Relaxed point defects in HfRuGa3 (Pm-3m)

Each is one defect in a periodic cell, named by the atoms that it adds and removes. Nearby atoms may have rearranged, and its site needn't be the most stable one. Unless it was free, the lattice is the bulk crystal's, which may come from another functional.

One interstitial H atom (Ga9HHf3Ru3), relaxed in r2SCAN with the lattice free:
16
Lattice="6.2317 0.1194 0.0459 6.3511 6.351 0.0919 6.2783 0.166 6.2919" pbc="T T T"
Hf 9.291 3.176 0.31
Ga 4.94 1.435 1.402
Ga 7.481 1.365 1.366
Ga 7.67 5.056 1.448
Ga 11.168 5.053 1.543
Hf 9.283 0.579 3.195
Hf 6.694 3.168 3.195
Ga 9.618 3.502 3.165
Ru 12.513 6.397 3.293
H 8.298 2.182 3.865
Ga 11.085 1.75 4.92
Ga 11.182 5.066 4.97
Ga 14.097 5.089 4.966
Ga 7.386 1.27 5.134
Ru 12.549 3.411 6.349
Ru 15.758 6.553 6.395
